Relaxed structures from a DFT study of atomic C adsorbed on Si-terminated tetragonal MoSi2(112)

They can include metastable forms and reference structures, such as a clean host or a free molecule. Learned potentials proposed many of the starting structures, and made any amorphous part.

A slab (CMo24Si60), relaxed in rev-vdW-DF2 with the first 48 atoms held:
85
Lattice="12.8556 0 0 -3.222 9.6417 0 0 0 22.5" pbc="T T F"
Si 3.178 3.18 6
Si 9.606 3.18 6
Si -0.039 6.394 6
Si 6.389 6.394 6
Si 3.172 9.608 6
Si 9.6 9.608 6
Si 5.609 2.397 6.673
Si 12.036 2.397 6.673
Si 2.392 5.611 6.673
Si 8.82 5.611 6.673
Si -0.825 8.825 6.673
Si 5.603 8.825 6.673
Mo 1.581 1.583 7.321
Mo 8.009 1.583 7.321
Mo 4.793 4.797 7.321
Mo 11.22 4.797 7.321
Mo 1.576 8.011 7.321
Mo 8.004 8.011 7.321
Si 3.982 0.769 7.968
Si 10.41 0.769 7.968
Si 0.765 3.983 7.968
Si 7.193 3.983 7.968
Si 3.977 7.197 7.968
Si 10.404 7.197 7.968
Si 3.196 3.199 8.641
Si 9.624 3.199 8.641
Si -0.02 6.413 8.641
Si 6.407 6.413 8.641
Si 3.191 9.627 8.641
Si 9.619 9.627 8.641
Mo 5.597 2.385 9.289
Mo 12.024 2.385 9.289
Mo 2.38 5.599 9.289
Mo 8.808 5.599 9.289
Mo -0.836 8.813 9.289
Mo 5.591 8.813 9.289
Si 1.57 1.571 9.937
Si 7.997 1.571 9.937
Si 4.781 4.785 9.937
Si 11.209 4.785 9.937
Si 1.564 7.999 9.937
Si 7.992 7.999 9.937
Si 4 0.787 10.609
Si 10.428 0.787 10.609
Si 0.784 4.001 10.609
Si 7.212 4.001 10.609
Si 3.995 7.215 10.609
Si 10.423 7.215 10.609
Mo 3.191 3.193 11.297
Mo 9.613 3.182 11.258
Mo -0.033 6.407 11.264
Mo 6.394 6.402 11.268
Mo 3.189 9.613 11.277
Mo 9.612 9.622 11.265
Si 8.825 5.608 11.841
Si 5.609 8.815 11.847
Si 5.605 2.405 11.893
Si 12.044 2.394 11.85
Si 2.397 5.612 11.855
Si -0.836 8.825 11.861
Si 8.045 1.582 12.637
Si 1.556 1.591 12.727
Si 4.814 4.808 12.695
Si 11.189 4.794 12.728
Si 1.566 8.041 12.708
Si 7.995 8.008 12.724
Mo 4.028 0.83 13.218
Mo 10.447 0.81 13.174
Mo 0.779 4.041 13.169
Mo 7.248 4.016 13.164
Mo 4.008 7.241 13.174
Mo 10.438 7.229 13.162
Si 12.81 0 13.863
Si 9.57 3.196 13.859
Si 3.039 3.313 13.929
Si -0.081 6.441 13.851
Si 6.375 6.396 13.866
Si 3.2 9.63 13.882
Si 11.937 2.612 14.341
Si 8.785 5.743 14.314
Si 2.236 5.892 14.343
Si 5.653 8.875 14.329
Si -0.868 8.926 14.36
Si 5.912 2.334 14.518
C 4.141 2.224 14.816

A slab (CMo24Si60), relaxed in rev-vdW-DF2 with the first 48 atoms held:
85
Lattice="12.8556 0 0 -3.222 9.6417 0 0 0 22.5" pbc="T T F"
Si 3.178 3.18 6
Si 9.606 3.18 6
Si -0.039 6.394 6
Si 6.389 6.394 6
Si 3.172 9.608 6
Si 9.6 9.608 6
Si 5.609 2.397 6.673
Si 12.036 2.397 6.673
Si 2.392 5.611 6.673
Si 8.82 5.611 6.673
Si -0.825 8.825 6.673
Si 5.603 8.825 6.673
Mo 1.581 1.583 7.321
Mo 8.009 1.583 7.321
Mo 4.793 4.797 7.321
Mo 11.22 4.797 7.321
Mo 1.576 8.011 7.321
Mo 8.004 8.011 7.321
Si 3.982 0.769 7.968
Si 10.41 0.769 7.968
Si 0.765 3.983 7.968
Si 7.193 3.983 7.968
Si 3.977 7.197 7.968
Si 10.404 7.197 7.968
Si 3.196 3.199 8.641
Si 9.624 3.199 8.641
Si -0.02 6.413 8.641
Si 6.407 6.413 8.641
Si 3.191 9.627 8.641
Si 9.619 9.627 8.641
Mo 5.597 2.385 9.289
Mo 12.024 2.385 9.289
Mo 2.38 5.599 9.289
Mo 8.808 5.599 9.289
Mo -0.836 8.813 9.289
Mo 5.591 8.813 9.289
Si 1.57 1.571 9.937
Si 7.997 1.571 9.937
Si 4.781 4.785 9.937
Si 11.209 4.785 9.937
Si 1.564 7.999 9.937
Si 7.992 7.999 9.937
Si 4 0.787 10.609
Si 10.428 0.787 10.609
Si 0.784 4.001 10.609
Si 7.212 4.001 10.609
Si 3.995 7.215 10.609
Si 10.423 7.215 10.609
Mo 3.198 3.193 11.319
Mo 9.607 3.193 11.283
Mo -0.043 6.408 11.254
Mo 6.409 6.4 11.265
Mo 3.196 9.601 11.266
Mo 9.623 9.628 11.265
Si 12.016 2.39 11.847
Si 2.337 5.639 11.843
Si 5.577 2.398 11.875
Si 8.818 5.627 11.855
Si -0.805 8.812 11.862
Si 5.605 8.807 11.868
Si 1.64 1.528 12.51
Si 4.887 4.775 12.625
Si 8.029 1.541 12.703
Si 11.195 4.818 12.687
Si 1.597 7.943 12.745
Si 8.018 8.002 12.72
Mo 0.717 3.989 13.127
Mo 4.081 0.751 13.165
Mo 10.471 0.808 13.206
Mo 7.239 4.016 13.177
Mo 4.033 7.186 13.174
Mo -2.398 7.279 13.192
Si 0.011 0.068 13.88
Si 9.576 3.186 13.871
Si 0.022 6.276 13.883
Si 6.463 6.357 13.862
Si 3.226 9.475 13.87
Si 2.886 4.973 14.124
Si 6.006 2.164 14.299
Si 9.029 5.579 14.347
Si -0.435 8.593 14.324
C 0.993 1.903 14.394
Si -0.823 2.521 14.368
Si 2.776 2.533 14.441
Si 5.83 8.708 14.356

A slab (CMo24Si60), relaxed in rev-vdW-DF2 with the first 48 atoms held:
85
Lattice="12.8556 0 0 -3.222 9.6417 0 0 0 22.5" pbc="T T F"
Si 3.178 3.18 6
Si 9.606 3.18 6
Si -0.039 6.394 6
Si 6.389 6.394 6
Si 3.172 9.608 6
Si 9.6 9.608 6
Si 5.609 2.397 6.673
Si 12.036 2.397 6.673
Si 2.392 5.611 6.673
Si 8.82 5.611 6.673
Si -0.825 8.825 6.673
Si 5.603 8.825 6.673
Mo 1.581 1.583 7.321
Mo 8.009 1.583 7.321
Mo 4.793 4.797 7.321
Mo 11.22 4.797 7.321
Mo 1.576 8.011 7.321
Mo 8.004 8.011 7.321
Si 3.982 0.769 7.968
Si 10.41 0.769 7.968
Si 0.765 3.983 7.968
Si 7.193 3.983 7.968
Si 3.977 7.197 7.968
Si 10.404 7.197 7.968
Si 3.196 3.199 8.641
Si 9.624 3.199 8.641
Si -0.02 6.413 8.641
Si 6.407 6.413 8.641
Si 3.191 9.627 8.641
Si 9.619 9.627 8.641
Mo 5.597 2.385 9.289
Mo 12.024 2.385 9.289
Mo 2.38 5.599 9.289
Mo 8.808 5.599 9.289
Mo -0.836 8.813 9.289
Mo 5.591 8.813 9.289
Si 1.57 1.571 9.937
Si 7.997 1.571 9.937
Si 4.781 4.785 9.937
Si 11.209 4.785 9.937
Si 1.564 7.999 9.937
Si 7.992 7.999 9.937
Si 4 0.787 10.609
Si 10.428 0.787 10.609
Si 0.784 4.001 10.609
Si 7.212 4.001 10.609
Si 3.995 7.215 10.609
Si 10.423 7.215 10.609
Mo 3.194 3.197 11.246
Mo 9.596 9.606 11.235
Mo 9.624 3.19 11.27
Mo -0.033 6.406 11.263
Mo 6.399 6.402 11.255
Mo 3.18 9.617 11.258
Si 5.626 2.404 11.847
Si 2.409 5.62 11.843
Si 8.827 5.608 11.85
Si 5.58 8.851 11.848
Si 12.025 2.385 11.891
Si -0.83 8.805 11.892
Si 1.645 1.641 12.524
Si 7.992 7.971 12.547
Si 11.256 4.765 12.739
Si 8.004 1.572 12.773
Si 4.785 4.801 12.785
Si 1.542 8.027 12.793
Mo 4.01 0.83 13.155
Mo 10.461 0.794 13.195
Mo 0.826 4.009 13.157
Mo 7.237 4.02 13.166
Mo 4.013 7.237 13.162
Mo -2.423 7.251 13.197
Si 9.656 3.098 13.888
Si 3.182 3.215 13.86
Si 6.434 6.342 13.867
Si -0.091 6.418 13.888
Si 3.183 9.605 13.858
Si 9.183 9.187 14.223
Si 5.625 2.463 14.307
Si 9.135 5.429 14.303
Si 2.302 5.787 14.291
Si 5.853 8.677 14.301
Si -0.237 2.083 14.416
Si -1.144 9.408 14.41
C 0.622 0.625 15.216
